Relaxed structures from a DFT study of an adlayer of acac on Al-terminated RuAl(100)

They can include metastable forms and reference structures, such as a clean host or a free molecule. Learned potentials proposed many of the starting structures, and made any amorphous part.

A slab (Al72C30H42O12Ru54), relaxed in rev-vdW-DF2 with the first 72 atoms held:
210
Lattice="12.6974 0 0 0 12.6974 0 0 0 30" pbc="T T F"
Al 0 0 6
Al 4.233 0 6
Al 8.465 0 6
Al 2.116 2.116 6
Al 6.349 2.116 6
Al 10.581 2.116 6
Al 0 4.233 6
Al 4.233 4.233 6
Al 8.465 4.233 6
Al 2.116 6.349 6
Al 6.349 6.349 6
Al 10.581 6.349 6
Al 0 8.465 6
Al 4.233 8.465 6
Al 8.465 8.465 6
Al 2.116 10.581 6
Al 6.349 10.581 6
Al 10.581 10.581 6
Ru 2.116 0 7.496
Ru 6.349 0 7.496
Ru 10.581 0 7.496
Ru 0 2.116 7.496
Ru 4.233 2.116 7.496
Ru 8.465 2.116 7.496
Ru 2.116 4.233 7.496
Ru 6.349 4.233 7.496
Ru 10.581 4.233 7.496
Ru 0 6.349 7.496
Ru 4.233 6.349 7.496
Ru 8.465 6.349 7.496
Ru 2.116 8.465 7.496
Ru 6.349 8.465 7.496
Ru 10.581 8.465 7.496
Ru 0 10.581 7.496
Ru 4.233 10.581 7.496
Ru 8.465 10.581 7.496
Al 0 0 8.993
Al 4.233 0 8.993
Al 8.465 0 8.993
Al 2.116 2.116 8.993
Al 6.349 2.116 8.993
Al 10.581 2.116 8.993
Al 0 4.233 8.993
Al 4.233 4.233 8.993
Al 8.465 4.233 8.993
Al 2.116 6.349 8.993
Al 6.349 6.349 8.993
Al 10.581 6.349 8.993
Al 0 8.465 8.993
Al 4.233 8.465 8.993
Al 8.465 8.465 8.993
Al 2.116 10.581 8.993
Al 6.349 10.581 8.993
Al 10.581 10.581 8.993
Ru 2.116 0 10.489
Ru 6.349 0 10.489
Ru 10.581 0 10.489
Ru 0 2.116 10.489
Ru 4.233 2.116 10.489
Ru 8.465 2.116 10.489
Ru 2.116 4.233 10.489
Ru 6.349 4.233 10.489
Ru 10.581 4.233 10.489
Ru 0 6.349 10.489
Ru 4.233 6.349 10.489
Ru 8.465 6.349 10.489
Ru 2.116 8.465 10.489
Ru 6.349 8.465 10.489
Ru 10.581 8.465 10.489
Ru 0 10.581 10.489
Ru 4.233 10.581 10.489
Ru 8.465 10.581 10.489
Al 10.575 6.344 11.944
Al 0.015 8.475 11.948
Al 8.448 8.462 11.947
Al 0.012 0.005 11.992
Al 4.229 0.003 12.005
Al 8.466 0.005 11.971
Al 2.119 2.102 11.98
Al 6.332 2.118 11.965
Al 10.586 2.106 11.959
Al 4.236 4.23 11.986
Al 8.461 4.221 11.973
Al 12.696 4.221 11.966
Al 6.346 6.345 11.964
Al 2.137 6.356 11.961
Al 4.23 8.469 11.979
Al 2.111 10.598 11.991
Al 6.333 10.577 11.964
Al 10.589 10.59 11.956
Ru 0.016 2.121 13.511
Ru 8.465 2.1 13.501
Ru 2.112 4.227 13.503
Ru 10.582 4.231 13.51
Ru 6.35 4.254 13.529
Ru 0.01 6.329 13.471
Ru 4.264 6.339 13.541
Ru 8.451 6.321 13.501
Ru 6.309 8.433 13.527
Ru 2.147 8.481 13.528
Ru 10.574 8.478 13.476
Ru 8.49 10.602 13.489
Ru 12.679 10.605 13.523
Ru 6.355 12.692 13.537
Ru 10.579 12.672 13.541
Ru 2.124 0.013 13.59
Ru 4.196 2.131 13.556
Ru 4.197 10.587 13.562
Al 6.342 2.134 14.728
Al 10.594 2.106 14.735
Al 10.58 6.36 14.722
Al 0.005 8.45 14.694
Al 8.438 8.461 14.698
Al 6.398 10.553 14.712
Al 2.131 6.336 14.764
Al 2.085 2.144 14.942
Al 0.001 4.236 14.923
Al 4.226 4.243 14.946
Al 8.474 4.205 14.91
Al 6.38 6.333 14.95
Al 2.054 10.59 14.916
Al 10.583 10.562 14.905
Al 12.692 0.019 14.958
Al 4.258 0.057 14.977
Al 4.221 8.405 14.966
Al 8.475 12.695 14.958
H 4.669 10.572 16.148
O 1.69 2.611 16.67
O 8.656 3.963 16.717
O 4.039 4.473 16.737
O 12.437 4.712 16.689
O 6.726 6.14 16.734
O 10.38 10.48 16.716
O 1.728 10.763 16.732
O 8.416 0.033 16.823
O 12.505 0.187 16.797
O 4.427 0.142 16.909
O 4.143 8.348 16.867
C 4.641 10.567 17.245
H 6.39 3.395 17.283
H 9.906 7.921 17.323
H 0.089 8.394 17.265
H 5.164 2.145 17.597
H 1.831 8.294 17.567
C 9.591 10.016 17.631
C 0.955 10.289 17.649
C 4.259 9.315 17.722
C 4.505 11.854 17.753
C 1.391 2.534 17.912
C 4.484 4.143 17.903
C 7.169 6.286 17.928
C 0.92 8.814 17.876
C 8.19 12.087 17.917
C 12.275 12.34 17.94
C 5.569 3.107 17.958
C 8.72 4.309 17.954
C 12.554 4.51 17.951
H 2.113 0.55 18.136
H 10.439 0.661 18.214
O 2.256 6.101 18.247
H 6.667 8.348 18.175
C 9.911 8.65 18.158
C 8.559 10.759 18.206
H 10.478 3.17 18.388
H 10.925 5.833 18.417
C 0.095 11.115 18.383
C 0.525 3.434 18.546
C 8.107 5.431 18.524
H 6.859 0.925 18.625
H 10.933 8.639 18.566
C 2.075 1.48 18.716
C 6.583 7.4 18.732
C 11.318 0.392 18.818
H 8.956 2.402 18.823
C 9.487 3.363 18.823
C 11.911 5.554 18.818
H 12.564 6.439 18.783
H 3.109 1.81 18.891
H 5.514 7.182 18.859
H 9.21 8.315 18.93
H 0.684 8.566 18.922
C 7.552 0.176 19.026
H 5.966 2.984 18.975
H 11.782 1.338 19.14
C 3.974 4.668 19.082
C 3.864 9.039 19.147
H 8.101 10.325 19.097
C 2.874 5.581 19.194
H 3.509 8.01 19.239
C 4.394 12.148 19.222
H 12.333 10.691 19.278
H 4.688 0.482 19.443
H 3.058 9.722 19.457
H 3.349 12.015 19.547
H 8.339 0.707 19.587
H 0.449 3.351 19.631
H 8.322 5.612 19.577
H 1.593 1.309 19.689
H 7.054 7.5 19.72
H 7.043 12.221 19.744
H 11.013 12.512 19.7
H 4.709 9.205 19.833
H 5.009 11.456 19.809
H 9.595 3.717 19.856
H 11.814 5.232 19.863
H 4.426 4.315 20.012
C 2.43 5.894 20.627
H 1.784 6.781 20.638
H 1.854 5.042 21.025
H 3.288 6.049 21.299

A slab (Al72C35H49O14Ru54), relaxed in rev-vdW-DF2 with the first 72 atoms held:
224
Lattice="12.6974 0 0 0 12.6974 0 0 0 30" pbc="T T F"
Al 0 0 6
Al 4.233 0 6
Al 8.465 0 6
Al 2.116 2.116 6
Al 6.349 2.116 6
Al 10.581 2.116 6
Al 0 4.233 6
Al 4.233 4.233 6
Al 8.465 4.233 6
Al 2.116 6.349 6
Al 6.349 6.349 6
Al 10.581 6.349 6
Al 0 8.465 6
Al 4.233 8.465 6
Al 8.465 8.465 6
Al 2.116 10.581 6
Al 6.349 10.581 6
Al 10.581 10.581 6
Ru 2.116 0 7.496
Ru 6.349 0 7.496
Ru 10.581 0 7.496
Ru 0 2.116 7.496
Ru 4.233 2.116 7.496
Ru 8.465 2.116 7.496
Ru 2.116 4.233 7.496
Ru 6.349 4.233 7.496
Ru 10.581 4.233 7.496
Ru 0 6.349 7.496
Ru 4.233 6.349 7.496
Ru 8.465 6.349 7.496
Ru 2.116 8.465 7.496
Ru 6.349 8.465 7.496
Ru 10.581 8.465 7.496
Ru 0 10.581 7.496
Ru 4.233 10.581 7.496
Ru 8.465 10.581 7.496
Al 0 0 8.993
Al 4.233 0 8.993
Al 8.465 0 8.993
Al 2.116 2.116 8.993
Al 6.349 2.116 8.993
Al 10.581 2.116 8.993
Al 0 4.233 8.993
Al 4.233 4.233 8.993
Al 8.465 4.233 8.993
Al 2.116 6.349 8.993
Al 6.349 6.349 8.993
Al 10.581 6.349 8.993
Al 0 8.465 8.993
Al 4.233 8.465 8.993
Al 8.465 8.465 8.993
Al 2.116 10.581 8.993
Al 6.349 10.581 8.993
Al 10.581 10.581 8.993
Ru 2.116 0 10.489
Ru 6.349 0 10.489
Ru 10.581 0 10.489
Ru 0 2.116 10.489
Ru 4.233 2.116 10.489
Ru 8.465 2.116 10.489
Ru 2.116 4.233 10.489
Ru 6.349 4.233 10.489
Ru 10.581 4.233 10.489
Ru 0 6.349 10.489
Ru 4.233 6.349 10.489
Ru 8.465 6.349 10.489
Ru 2.116 8.465 10.489
Ru 6.349 8.465 10.489
Ru 10.581 8.465 10.489
Ru 0 10.581 10.489
Ru 4.233 10.581 10.489
Ru 8.465 10.581 10.489
Al 0.003 0.015 11.976
Al 2.11 2.113 11.983
Al 6.362 2.117 11.968
Al 10.592 2.137 11.977
Al 4.232 4.237 11.958
Al 8.475 4.242 11.987
Al 12.686 4.237 11.986
Al 6.343 6.347 11.979
Al 10.591 6.348 11.997
Al 2.105 6.375 11.99
Al 12.693 8.429 11.991
Al 4.226 8.451 11.991
Al 8.467 8.464 11.98
Al 2.121 10.571 11.962
Al 6.343 10.579 11.956
Al 10.576 10.582 11.96
Al 4.238 12.689 11.968
Al 8.461 12.695 11.965
Ru 12.688 10.571 13.435
Ru 6.341 0.017 13.496
Ru 10.572 0.025 13.507
Ru 4.249 2.108 13.489
Ru 8.5 2.113 13.478
Ru 12.681 2.125 13.514
Ru 6.309 4.22 13.49
Ru 2.139 4.256 13.462
Ru 8.486 6.356 13.516
Ru 2.12 8.474 13.546
Ru 6.342 8.453 13.498
Ru 10.559 8.475 13.549
Ru 4.191 10.58 13.53
Ru 8.506 10.591 13.502
Ru 2.142 12.681 13.496
Ru 10.599 4.239 13.595
Ru 4.206 6.321 13.568
Ru 12.683 6.32 13.57
Al 6.389 10.583 14.681
Al 8.392 4.207 14.833
Al 6.352 6.327 14.845
Al 0.016 0 14.861
Al 4.253 0.049 14.932
Al 8.446 0.022 14.878
Al 2.124 2.089 14.859
Al 6.388 2.112 14.909
Al 0.136 4.194 14.92
Al 4.187 4.176 14.92
Al 4.238 8.419 14.931
Al 12.688 8.465 14.885
Al 2.025 10.597 14.88
Al 10.634 10.61 14.865
Al 10.59 2.084 14.988
Al 2.083 6.381 14.973
Al 10.562 6.413 14.989
Al 8.431 8.482 14.95
H 4.656 10.596 16.129
H 10.703 4.279 16.236
O 6.747 6.582 16.586
O 8.282 0.18 16.748
O 0.54 4.004 16.743
O 8.037 4.09 16.659
O 12.572 8.611 16.691
O 1.777 10.765 16.736
O 10.765 10.946 16.699
O 4.018 3.833 16.762
O 2.048 6.421 16.836
O 4.209 8.38 16.832
O 8.368 8.835 16.779
O 4.392 0.146 16.873
O 10.59 2.023 16.922
C 2.186 2.209 16.91
O 10.423 6.531 16.892
C 12.69 12.44 16.921
C 6.723 2.07 16.954
C 4.702 10.59 17.227
C 10.585 4.284 17.327
H 2.144 1.224 17.415
C 3.359 2.944 17.439
C 7.404 3.312 17.445
C 11.438 11.792 17.373
H 0.043 0.708 17.461
C 7.551 0.939 17.476
H 5.761 1.988 17.48
C 1.131 3.11 17.46
C 1.081 11.561 17.455
C 4.349 9.33 17.701
C 4.579 11.882 17.727
C 10.527 2.99 17.808
C 10.398 5.58 17.78
C 6.5 6.768 17.821
C 12.502 8.265 17.915
H 5.331 4.993 18.011
C 1.665 6.548 18.045
H 4.47 6.504 18.023
C 7.926 8.781 17.977
H 10.548 9.038 18.182
H 8.545 10.802 18.218
H 10.141 0.299 18.41
C 5.372 6.01 18.409
C 0.633 7.347 18.549
C 7.157 7.76 18.549
H 3.036 5.037 18.654
C 10.851 12.207 18.68
C 11.473 8.951 18.76
C 8.204 9.975 18.847
C 7.523 0.593 18.938
H 4.878 2.509 18.896
C 3.8 2.693 18.856
C 0.766 3.036 18.917
C 7.345 3.749 18.887
C 1.354 11.54 18.938
H 7.651 4.797 18.968
H 11.817 9.965 18.99
H 12.659 3.743 19.141
C 2.391 5.778 19.114
H 2.902 8.712 19.123
C 3.965 9.004 19.114
H 7.135 12.273 19.056
H 0.451 2.013 19.177
C 10.158 5.99 19.205
H 9.628 6.947 19.229
H 2.164 10.841 19.161
H 10.299 11.402 19.174
C 4.628 12.223 19.19
H 5.02 0.53 19.336
H 3.281 1.827 19.275
C 10.438 2.634 19.265
H 6.338 3.639 19.31
H 1.614 12.548 19.303
H 8.53 0.566 19.38
H 7.29 10.255 19.392
H 11.594 12.63 19.364
H 6.906 1.278 19.525
H 9.508 2.108 19.504
H 8.008 3.153 19.527
H 3.621 3.548 19.533
H 5.368 6.012 19.508
H 4.547 8.149 19.478
H 0.475 11.229 19.525
H 11.249 1.965 19.561
H 1.609 3.257 19.587
H 0.469 7.242 19.623
H 6.891 7.877 19.601
H 8.97 9.744 19.605
H 3.625 12.2 19.635
H 11.124 6.102 19.724
H 2.997 6.459 19.728
H 11.307 8.43 19.709
H 5.256 11.515 19.744
H 9.565 5.249 19.751
H 1.672 5.302 19.792
H 4.113 9.841 19.8
H 10.497 3.528 19.894

A slab (Al72C35H49O14Ru54), relaxed in rev-vdW-DF2 with the first 72 atoms held:
224
Lattice="12.6974 0 0 0 12.6974 0 0 0 30" pbc="T T F"
Al 0 0 6
Al 4.233 0 6
Al 8.465 0 6
Al 2.116 2.116 6
Al 6.349 2.116 6
Al 10.581 2.116 6
Al 0 4.233 6
Al 4.233 4.233 6
Al 8.465 4.233 6
Al 2.116 6.349 6
Al 6.349 6.349 6
Al 10.581 6.349 6
Al 0 8.465 6
Al 4.233 8.465 6
Al 8.465 8.465 6
Al 2.116 10.581 6
Al 6.349 10.581 6
Al 10.581 10.581 6
Ru 2.116 0 7.496
Ru 6.349 0 7.496
Ru 10.581 0 7.496
Ru 0 2.116 7.496
Ru 4.233 2.116 7.496
Ru 8.465 2.116 7.496
Ru 2.116 4.233 7.496
Ru 6.349 4.233 7.496
Ru 10.581 4.233 7.496
Ru 0 6.349 7.496
Ru 4.233 6.349 7.496
Ru 8.465 6.349 7.496
Ru 2.116 8.465 7.496
Ru 6.349 8.465 7.496
Ru 10.581 8.465 7.496
Ru 0 10.581 7.496
Ru 4.233 10.581 7.496
Ru 8.465 10.581 7.496
Al 0 0 8.993
Al 4.233 0 8.993
Al 8.465 0 8.993
Al 2.116 2.116 8.993
Al 6.349 2.116 8.993
Al 10.581 2.116 8.993
Al 0 4.233 8.993
Al 4.233 4.233 8.993
Al 8.465 4.233 8.993
Al 2.116 6.349 8.993
Al 6.349 6.349 8.993
Al 10.581 6.349 8.993
Al 0 8.465 8.993
Al 4.233 8.465 8.993
Al 8.465 8.465 8.993
Al 2.116 10.581 8.993
Al 6.349 10.581 8.993
Al 10.581 10.581 8.993
Ru 2.116 0 10.489
Ru 6.349 0 10.489
Ru 10.581 0 10.489
Ru 0 2.116 10.489
Ru 4.233 2.116 10.489
Ru 8.465 2.116 10.489
Ru 2.116 4.233 10.489
Ru 6.349 4.233 10.489
Ru 10.581 4.233 10.489
Ru 0 6.349 10.489
Ru 4.233 6.349 10.489
Ru 8.465 6.349 10.489
Ru 2.116 8.465 10.489
Ru 6.349 8.465 10.489
Ru 10.581 8.465 10.489
Ru 0 10.581 10.489
Ru 4.233 10.581 10.489
Ru 8.465 10.581 10.489
Al 0.008 0 11.993
Al 4.234 0.001 11.981
Al 8.472 0.003 11.983
Al 2.111 2.114 11.991
Al 6.345 2.117 11.98
Al 10.581 2.123 11.975
Al 0.006 4.217 11.984
Al 4.223 4.225 11.957
Al 8.455 4.22 11.973
Al 2.105 6.344 11.984
Al 6.358 6.342 11.972
Al 10.588 6.362 11.956
Al 0.008 8.467 11.985
Al 4.224 8.453 11.951
Al 8.459 8.472 11.976
Al 2.103 10.594 11.976
Al 6.362 10.595 11.965
Al 10.588 10.586 11.964
Ru 4.233 10.546 13.445
Ru 6.364 0.023 13.528
Ru 10.588 0.001 13.522
Ru 4.23 2.09 13.531
Ru 8.445 2.101 13.55
Ru 2.107 4.22 13.526
Ru 6.336 4.226 13.502
Ru 10.574 4.298 13.482
Ru 8.483 6.348 13.51
Ru 12.688 6.341 13.533
Ru 4.233 6.38 13.489
Ru 10.579 8.443 13.486
Ru 2.126 8.463 13.521
Ru 6.328 8.458 13.488
Ru 0.032 10.594 13.546
Ru 8.451 10.601 13.526
Ru 2.128 0.018 13.555
Ru 0.005 2.09 13.569
Al 10.562 2.147 14.746
Al 4.23 4.287 14.715
Al 10.581 10.533 14.719
Al 6.312 10.556 14.823
Al 0.031 4.237 14.891
Al 8.385 4.255 14.851
Al 2.118 6.349 14.912
Al 6.359 6.363 14.888
Al 4.226 8.444 14.941
Al 0.01 8.464 14.889
Al 8.438 8.465 14.87
Al 2.187 10.571 14.884
Al 4.266 12.635 14.87
Al 2.088 2.125 14.983
Al 6.366 2.129 14.973
Al 10.59 6.426 14.965
Al 0.078 12.667 14.994
Al 8.414 12.691 14.985
H 10.479 4.061 15.97
H 4.22 2.609 16.153
H 10.612 12.653 16.16
O 8.253 4.092 16.729
O 2.053 6.207 16.712
O 6.372 6.399 16.677
O 0.038 8.546 16.678
O 8.46 8.502 16.652
O 6.182 10.638 16.689
O 12.687 3.934 16.764
O 10.573 6.4 16.812
O 4.186 8.419 16.766
O 2.468 10.744 16.763
C 10.447 3.465 16.897
C 4.37 12.267 16.923
O 8.342 0.024 16.962
O 6.412 2.138 16.958
O 2.014 2.201 16.964
O 0.187 12.508 16.965
C 4.22 2.784 17.239
C 10.611 12.559 17.251
C 11.729 3.415 17.444
C 5.548 11.489 17.378
C 3.169 11.563 17.423
H 4.406 0.487 17.523
C 9.169 3.566 17.458
C 5.463 2.446 17.775
C 2.955 2.552 17.774
C 11.883 12.444 17.785
C 9.337 12.65 17.789
C 6.592 6.516 17.937
C 8.214 8.441 17.911
C 12.517 8.5 17.94
C 2.277 6.318 17.971
C 4.039 8.148 18.015
C 10.724 6.715 18.052
H 0.723 10.356 18.288
H 8.528 10.467 18.26
H 1.328 4.492 18.445
H 0.175 2.048 18.534
H 6.421 4.511 18.454
C 7.396 7.496 18.53
H 1.985 0.074 18.631
H 6.568 0.082 18.607
H 4.892 5.377 18.587
C 3.214 7.16 18.567
C 11.574 7.696 18.572
H 9.957 9.486 18.592
H 8.29 2.143 18.664
C 12.059 2.754 18.737
H 9.011 5.611 18.723
H 5.749 9.255 18.668
C 8.863 9.525 18.709
C 6.092 11.802 18.728
C 8.76 3.118 18.815
C 5.972 5.454 18.785
H 1.71 8.986 18.77
C 0.683 9.381 18.776
C 2.707 11.957 18.793
C 1.411 5.491 18.872
H 0.394 5.912 18.881
C 4.733 9.039 19.003
H 6.842 11.072 19.038
H 11.203 2.209 19.133
C 9.991 5.912 19.094
H 4.18 9.988 19.078
H 8.011 3.796 19.232
C 9.117 0.008 19.287
C 5.659 2.27 19.266
C 2.695 2.605 19.261
H 2.213 11.141 19.326
C 12.105 12.222 19.263
H 10.577 5.018 19.359
H 3.524 12.344 19.411
H 6.69 2.033 19.524
H 1.634 2.668 19.491
H 9.586 3.026 19.523
H 12.399 3.487 19.485
H 5.324 11.886 19.507
H 0.457 12.105 19.517
H 8.09 0.245 19.559
H 5.033 1.447 19.632
H 7.385 7.521 19.622
H 11.563 11.323 19.59
H 9.77 0.761 19.741
H 3.208 3.465 19.709
H 3.248 7.1 19.655
H 11.543 7.801 19.657
H 11.711 0.364 19.849
H 3.079 1.702 19.751
H 5.354 3.168 19.816
H 0.331 9.459 19.813
H 8.599 9.493 19.777
H 9.378 11.745 19.752
H 1.793 5.458 19.901
H 6.152 5.602 19.861
H 9.854 6.498 20.013
H 4.766 8.587 20.003

A slab (Al72C35H49O14Ru54), relaxed in rev-vdW-DF2 with the first 72 atoms held:
224
Lattice="12.6974 0 0 0 12.6974 0 0 0 30" pbc="T T F"
Al 0 0 6
Al 4.233 0 6
Al 8.465 0 6
Al 2.116 2.116 6
Al 6.349 2.116 6
Al 10.581 2.116 6
Al 0 4.233 6
Al 4.233 4.233 6
Al 8.465 4.233 6
Al 2.116 6.349 6
Al 6.349 6.349 6
Al 10.581 6.349 6
Al 0 8.465 6
Al 4.233 8.465 6
Al 8.465 8.465 6
Al 2.116 10.581 6
Al 6.349 10.581 6
Al 10.581 10.581 6
Ru 2.116 0 7.496
Ru 6.349 0 7.496
Ru 10.581 0 7.496
Ru 0 2.116 7.496
Ru 4.233 2.116 7.496
Ru 8.465 2.116 7.496
Ru 2.116 4.233 7.496
Ru 6.349 4.233 7.496
Ru 10.581 4.233 7.496
Ru 0 6.349 7.496
Ru 4.233 6.349 7.496
Ru 8.465 6.349 7.496
Ru 2.116 8.465 7.496
Ru 6.349 8.465 7.496
Ru 10.581 8.465 7.496
Ru 0 10.581 7.496
Ru 4.233 10.581 7.496
Ru 8.465 10.581 7.496
Al 0 0 8.993
Al 4.233 0 8.993
Al 8.465 0 8.993
Al 2.116 2.116 8.993
Al 6.349 2.116 8.993
Al 10.581 2.116 8.993
Al 0 4.233 8.993
Al 4.233 4.233 8.993
Al 8.465 4.233 8.993
Al 2.116 6.349 8.993
Al 6.349 6.349 8.993
Al 10.581 6.349 8.993
Al 0 8.465 8.993
Al 4.233 8.465 8.993
Al 8.465 8.465 8.993
Al 2.116 10.581 8.993
Al 6.349 10.581 8.993
Al 10.581 10.581 8.993
Ru 2.116 0 10.489
Ru 6.349 0 10.489
Ru 10.581 0 10.489
Ru 0 2.116 10.489
Ru 4.233 2.116 10.489
Ru 8.465 2.116 10.489
Ru 2.116 4.233 10.489
Ru 6.349 4.233 10.489
Ru 10.581 4.233 10.489
Ru 0 6.349 10.489
Ru 4.233 6.349 10.489
Ru 8.465 6.349 10.489
Ru 2.116 8.465 10.489
Ru 6.349 8.465 10.489
Ru 10.581 8.465 10.489
Ru 0 10.581 10.489
Ru 4.233 10.581 10.489
Ru 8.465 10.581 10.489
Al 0.009 -0.001 11.993
Al 4.234 0 11.981
Al 8.472 0.003 11.983
Al 2.111 2.113 11.991
Al 6.345 2.117 11.981
Al 10.582 2.123 11.976
Al 0.006 4.217 11.984
Al 4.223 4.224 11.957
Al 8.455 4.219 11.973
Al 2.105 6.343 11.983
Al 6.359 6.341 11.972
Al 10.588 6.361 11.956
Al 0.008 8.467 11.985
Al 4.224 8.453 11.951
Al 8.459 8.471 11.976
Al 2.104 10.593 11.976
Al 6.362 10.595 11.965
Al 10.588 10.585 11.964
Ru 4.234 10.545 13.445
Ru 6.365 0.022 13.529
Ru 10.588 0 13.523
Ru 4.23 2.089 13.531
Ru 8.446 2.1 13.55
Ru 2.108 4.219 13.526
Ru 6.336 4.226 13.503
Ru 10.575 4.297 13.481
Ru 8.484 6.347 13.51
Ru 12.689 6.34 13.533
Ru 4.233 6.379 13.489
Ru 10.579 8.442 13.486
Ru 2.126 8.462 13.521
Ru 6.329 8.457 13.488
Ru 0.032 10.592 13.546
Ru 8.451 10.6 13.526
Ru 2.128 0.017 13.556
Ru 0.005 2.089 13.569
Al 10.562 2.146 14.748
Al 4.23 4.286 14.716
Al 10.582 10.531 14.719
Al 6.312 10.554 14.823
Al 0.033 4.236 14.891
Al 8.386 4.254 14.852
Al 2.119 6.348 14.913
Al 6.359 6.362 14.888
Al 4.227 8.442 14.939
Al 0.011 8.463 14.889
Al 8.44 8.464 14.869
Al 2.188 10.569 14.885
Al 4.266 12.634 14.871
Al 2.088 2.123 14.983
Al 6.367 2.128 14.973
Al 10.591 6.424 14.967
Al 0.078 12.665 14.994
Al 8.415 12.69 14.985
H 10.483 4.056 15.967
H 4.222 2.606 16.152
H 10.612 12.644 16.161
O 8.258 4.088 16.73
O 2.049 6.201 16.712
O 6.377 6.398 16.678
O 0.041 8.544 16.678
O 8.465 8.502 16.651
O 6.181 10.631 16.69
O 12.69 3.928 16.763
O 10.576 6.393 16.813
O 4.183 8.41 16.763
O 2.473 10.74 16.764
C 10.451 3.454 16.891
C 4.373 12.264 16.924
O 8.342 0.018 16.963
O 6.414 2.135 16.957
O 2.016 2.195 16.962
O 0.187 12.498 16.965
C 4.221 2.78 17.238
C 10.61 12.545 17.251
C 11.733 3.403 17.439
C 5.55 11.484 17.38
C 3.174 11.559 17.425
H 4.412 0.484 17.525
C 9.175 3.559 17.456
C 5.465 2.443 17.774
C 2.957 2.545 17.773
C 11.883 12.428 17.785
C 9.338 12.64 17.789
C 6.605 6.509 17.937
C 8.229 8.433 17.911
C 12.524 8.493 17.94
C 2.283 6.306 17.971
C 4.043 8.137 18.012
C 10.734 6.704 18.054
H 0.741 10.343 18.285
H 8.531 10.458 18.276
H 1.323 4.482 18.441
H 0.183 2.032 18.519
H 6.44 4.504 18.455
C 7.413 7.485 18.53
H 1.981 0.058 18.64
H 6.573 0.075 18.609
H 4.909 5.365 18.586
C 3.223 7.145 18.565
C 11.585 7.685 18.573
H 9.973 9.485 18.576
H 8.292 2.136 18.66
C 12.064 2.734 18.727
H 9.024 5.6 18.733
H 5.76 9.236 18.662
C 8.88 9.514 18.711
C 6.096 11.794 18.729
C 8.769 3.107 18.812
C 5.987 5.446 18.786
H 1.717 8.968 18.775
C 0.693 9.37 18.776
C 2.713 11.948 18.797
C 1.42 5.477 18.875
H 0.408 5.911 18.901
C 4.741 9.028 18.997
H 6.846 11.063 19.037
H 11.21 2.183 19.119
C 10.008 5.897 19.097
H 4.196 9.982 19.063
H 8.026 3.788 19.236
C 9.119 0.001 19.288
C 5.661 2.268 19.265
C 2.697 2.594 19.26
H 2.23 11.126 19.331
C 12.104 12.199 19.262
H 10.593 5 19.353
H 3.528 12.342 19.411
H 6.694 2.039 19.523
H 1.636 2.652 19.491
H 9.598 3.007 19.515
H 12.402 3.462 19.481
H 5.33 11.878 19.51
H 0.454 12.062 19.513
H 8.095 0.254 19.56
H 5.041 1.439 19.63
H 7.408 7.505 19.622
H 11.547 11.31 19.589
H 9.782 0.745 19.742
H 3.086 1.692 19.749
H 3.206 3.455 19.709
H 3.261 7.082 19.654
H 11.556 7.787 19.659
H 11.729 0.348 19.85
H 5.349 3.164 19.815
H 0.337 9.454 19.812
H 8.633 9.47 19.782
H 9.365 11.736 19.754
H 1.814 5.433 19.899
H 6.166 5.596 19.861
H 9.878 6.479 20.02
H 4.769 8.582 20
